Relaxed point defects in TiCu4S4 (R3m)

Each is one defect in a periodic cell, named by the atoms that it adds and removes. Nearby atoms may have rearranged, and its site needn't be the most stable one. Unless it was free, the lattice is the bulk crystal's, which may come from another functional.

P in place of one S atom (Cu32PS31Ti8, charge -1), loosely relaxed in r2SCAN:
72
Lattice="7.5778 4.3751 6.4879 -7.5778 4.3751 6.4879 0 -8.7501 6.4879" pbc="T T T"
Ti 0.01 -0.002 0.018
S 0.004 0.008 2.26
Ti -0.004 -4.375 3.25
Ti -3.788 2.191 3.26
Ti 3.793 2.183 3.265
S 0 -4.368 5.52
S -3.781 2.2 5.508
S 3.799 2.187 5.511
S -1.93 -1.1 5.707
S 1.92 -1.109 5.718
S 0.007 2.206 5.723
Cu -0.007 -0.017 6.215
Ti -3.793 -2.183 6.496
Ti 0.006 4.372 6.504
Cu -1.86 -1.076 8.082
Cu 1.865 -1.079 8.095
Cu 5.69 -1.048 8.136
Cu -0.011 2.156 8.101
Cu 7.537 2.16 8.139
S -3.771 -2.196 8.747
S 3.787 -2.192 8.748
S 0.004 4.376 8.748
P 5.708 1.079 8.937
S -1.915 -5.484 8.957
S 1.919 -5.482 8.971
S 0.003 -2.169 8.962
S -5.672 1.086 8.956
S -1.871 1.079 8.96
S 1.854 1.085 8.964
S -3.782 4.396 8.972
S 3.778 4.406 8.979
Cu 3.819 2.154 9.322
Cu -0.002 -4.381 9.459
Cu -3.783 2.181 9.477
Ti -0.003 -0.004 9.747
Cu -1.856 -5.455 11.339
Cu 0.004 -2.221 11.345
Cu -5.644 1.092 11.34
Cu -1.919 1.103 11.344
Cu 1.905 1.134 11.345
Cu 5.643 1.119 11.265
Cu 1.873 -5.46 11.352
Cu -3.777 4.34 11.355
Cu 3.759 4.356 11.359
S 0.002 -0.003 11.995
S -5.693 -3.299 12.209
S -1.865 -3.294 12.207
S 1.878 -3.296 12.207
S 5.709 -3.29 12.208
S -3.778 0.011 12.211
S 3.783 0.035 12.194
S -1.911 3.251 12.202
S 1.891 3.286 12.232
S 0.013 6.587 12.207
Cu -3.787 -2.197 12.712
Cu 3.794 -2.175 12.705
Cu -0.056 4.403 12.926
Ti -3.782 2.178 12.99
Cu -5.65 -3.265 14.59
Cu -1.922 -3.274 14.589
Cu 1.923 -3.261 14.587
Cu 5.648 -3.275 14.586
Cu -3.79 -0.036 14.592
Cu 3.787 -0.036 14.57
Cu 1.877 3.28 14.617
S 1.922 -1.105 15.45
S -1.915 -1.115 15.453
S 0.012 2.17 15.453
Cu 0.002 -0.018 15.977
Cu -1.857 -1.082 17.837
Cu 1.865 -1.088 17.833
Cu 0.016 2.162 17.837

P in place of one S atom (Cu32PS31Ti8, charge +1, atomic moments summing to 1.7 μB), loosely relaxed in r2SCAN:
72
Lattice="7.5778 4.3751 6.4879 -7.5778 4.3751 6.4879 0 -8.7501 6.4879" pbc="T T T"
Ti -0.001 0.002 0.023
S -0.003 -0.019 2.269
Ti -3.784 2.19 3.263
Ti 3.792 2.189 3.278
Cu 1.913 -3.263 4.897
S 0.004 -4.371 5.523
S -3.785 2.192 5.511
S 3.795 2.191 5.523
S -1.93 -1.117 5.707
S 1.913 -1.098 5.728
S 0.002 2.207 5.729
Cu -0.027 -0.009 6.195
Ti -3.797 -2.189 6.498
Ti 3.788 -2.179 6.512
Ti 0.003 4.374 6.511
Cu -1.866 -1.089 8.092
Cu 1.862 -1.091 8.108
Cu -0.016 2.159 8.111
Cu -5.658 5.477 8.121
S -3.774 -2.199 8.742
S 3.801 -2.173 8.764
S -0.004 4.379 8.755
S -1.91 -5.49 8.967
S 1.92 -5.482 8.978
S 0 -2.169 8.97
S -5.666 1.072 8.981
S -1.877 1.073 8.963
S 1.858 1.082 8.956
P 5.726 1.056 8.955
S -3.782 4.402 8.978
S 3.77 4.399 8.958
Cu 3.843 2.151 9.21
Cu -0.001 -4.384 9.46
Cu -3.781 2.192 9.457
Ti -7.523 -0.019 9.755
Ti -0.005 -0.005 9.753
Cu 1.906 1.122 11.339
Cu 5.665 1.107 11.274
Cu 3.76 4.349 11.334
Cu -1.867 -5.462 11.357
Cu 1.869 -5.456 11.359
Cu -0.007 -2.22 11.354
Cu 7.568 -2.212 11.374
Cu -1.933 1.1 11.351
Cu -3.793 4.349 11.36
S -0.003 -0.003 11.998
S -5.704 -3.284 12.226
S -1.872 -3.299 12.207
S 1.871 -3.291 12.212
S 5.702 -3.292 12.218
S -3.794 0.023 12.234
S 3.793 0.037 12.192
S -1.913 3.257 12.202
S 1.904 3.276 12.209
S 0.016 6.597 12.201
Cu -3.781 -2.193 12.705
Cu 3.78 -2.172 12.689
Cu -0.034 4.4 12.816
Cu -1.926 -3.263 14.588
Cu 1.909 -3.253 14.601
Cu 5.645 -3.276 14.593
Cu -3.792 -0.027 14.602
Cu 3.805 -0.037 14.579
Cu -1.859 3.292 14.607
Cu 1.886 3.286 14.579
Cu -0.023 6.517 14.59
S 1.926 -1.097 15.449
S -1.916 -1.105 15.46
S 0.029 2.191 15.471
Cu 0.005 -0.012 15.939
Cu -1.869 -1.073 17.843
Cu 1.878 -1.062 17.836

P in place of one S atom (Cu32PS31Ti8, charge +3), loosely relaxed in r2SCAN:
72
Lattice="7.5778 4.3751 6.4879 -7.5778 4.3751 6.4879 0 -8.7501 6.4879" pbc="T T T"
Ti -0.003 -0.003 0.031
Cu 1.906 1.084 1.65
S -0.011 -0.045 2.273
Ti -3.773 2.19 3.279
Ti 3.795 2.191 3.288
Cu 3.775 -0.024 4.879
Cu -1.876 3.283 4.894
Cu 1.899 -3.271 4.961
S -3.786 2.195 5.527
S 3.789 2.193 5.532
S 0.004 -4.375 5.562
S -1.935 -1.132 5.69
S 1.917 -1.102 5.744
S -0.001 2.21 5.738
Cu -0.034 -0.011 6.114
Ti 3.803 -2.161 6.528
Ti 0.012 4.377 6.529
Cu 3.784 -4.398 8.119
Cu -5.694 -1.061 8.099
Cu -1.871 -1.107 8.087
Cu 1.877 -1.11 8.13
Cu -0.016 2.162 8.119
S -3.775 -2.204 8.742
S 3.832 -2.162 8.782
S -0.012 4.381 8.775
S -1.902 -5.498 8.979
S 1.927 -5.493 8.982
S 0.001 -2.169 8.975
P 5.724 1.05 8.96
S -5.649 1.088 9.012
S -1.871 1.059 8.956
S 1.86 1.078 8.956
S -3.778 4.412 8.984
S 3.758 4.39 8.959
Cu 3.843 2.151 9.117
Cu 0.009 -4.388 9.436
Cu -3.759 2.204 9.418
Ti -7.501 0.012 9.796
Ti -0.008 -0.01 9.76
Cu -1.943 1.105 11.348
Cu 1.884 1.115 11.346
Cu 5.652 1.087 11.268
Cu 3.744 4.358 11.337
Cu 1.864 -5.447 11.359
Cu 5.695 -5.447 11.362
Cu -0.01 -2.221 11.366
Cu 7.558 -2.204 11.384
S -0.014 -0.005 12.006
S -5.709 -3.283 12.231
S -1.867 -3.307 12.208
S 1.87 -3.288 12.223
S 5.706 -3.303 12.22
S 3.781 0.043 12.189
S -1.907 3.261 12.196
S 1.904 3.269 12.215
S 0.014 6.602 12.195
S -3.795 0.033 12.254
Cu -3.774 -2.194 12.639
Cu 3.784 -2.166 12.613
Cu -0.031 4.408 12.76
Ti 3.774 2.184 12.991
Cu 1.897 -3.255 14.632
Cu 5.632 -3.279 14.595
Cu -1.927 -3.249 14.584
Cu 3.816 -0.048 14.581
Cu -1.836 3.277 14.602
Cu -0.023 6.492 14.58
S 1.931 -1.1 15.444
S -1.913 -1.093 15.467
S 0.03 2.225 15.483
Cu 0.016 0.011 15.837
Cu 1.877 -1.062 17.831

P in place of one S atom (Cu32PS31Ti8, atomic moments summing to 0.8 μB), loosely relaxed in r2SCAN:
72
Lattice="7.5778 4.3751 6.4879 -7.5778 4.3751 6.4879 0 -8.7501 6.4879" pbc="T T T"
Ti 0.006 0 0.012
S -0.005 -0.02 2.258
Ti -3.789 2.191 3.259
Ti 3.793 2.187 3.271
Cu -0.002 -6.579 4.889
S 0.012 -4.359 5.523
S -3.785 2.197 5.503
S 3.798 2.191 5.515
S -1.931 -1.12 5.693
S 1.914 -1.102 5.725
S 0.003 2.204 5.726
Cu -0.022 -0.015 6.208
Ti 3.787 -2.182 6.508
Ti 0.002 4.371 6.504
Cu -1.863 -1.079 8.078
Cu 1.855 -1.087 8.1
Cu 5.704 -1.086 8.133
Cu 7.542 2.135 8.104
Cu -0.014 2.157 8.104
Cu -5.653 5.47 8.114
S -3.772 -2.192 8.743
S 0 4.378 8.749
S 3.79 -2.186 8.759
P 5.728 1.086 8.948
S -1.914 -5.49 8.959
S 1.917 -5.489 8.974
S -0.005 -2.169 8.966
S -5.665 1.092 8.96
S -1.873 1.075 8.963
S 1.857 1.083 8.96
S -3.778 4.401 8.976
S 3.772 4.402 8.965
Cu 3.829 2.148 9.287
Cu -0.003 -4.384 9.461
Cu -3.775 2.188 9.473
Ti -7.535 0 9.756
Ti -0.004 -0.005 9.752
Cu -1.86 -5.458 11.342
Cu -0.002 -2.221 11.349
Cu -5.639 1.107 11.349
Cu 1.904 1.129 11.343
Cu 5.641 1.082 11.271
Cu 3.756 4.35 11.344
Cu 1.87 -5.462 11.355
Cu -1.923 1.105 11.352
Cu -3.788 4.345 11.358
S 0.001 -0.003 11.999
S -5.7 -3.289 12.219
S -1.87 -3.297 12.206
S 1.873 -3.296 12.207
S 5.706 -3.291 12.212
S -3.781 0.022 12.222
S 3.781 0.029 12.204
S -1.913 3.262 12.207
S 1.898 3.283 12.222
S 0.026 6.591 12.193
Cu -3.784 -2.192 12.708
Cu 3.786 -2.18 12.706
Cu -0.049 4.402 12.889
Ti 3.782 2.187 12.984
Cu -1.924 -3.265 14.587
Cu 1.913 -3.256 14.591
Cu 5.645 -3.283 14.59
Cu -3.794 -0.035 14.593
Cu 3.793 -0.032 14.581
Cu 1.887 3.295 14.593
S 1.919 -1.097 15.443
S -1.915 -1.107 15.455
S 0.029 2.2 15.478
Cu 0.003 -0.005 15.961
Cu -1.859 -1.082 17.839
Cu 1.874 -1.067 17.83
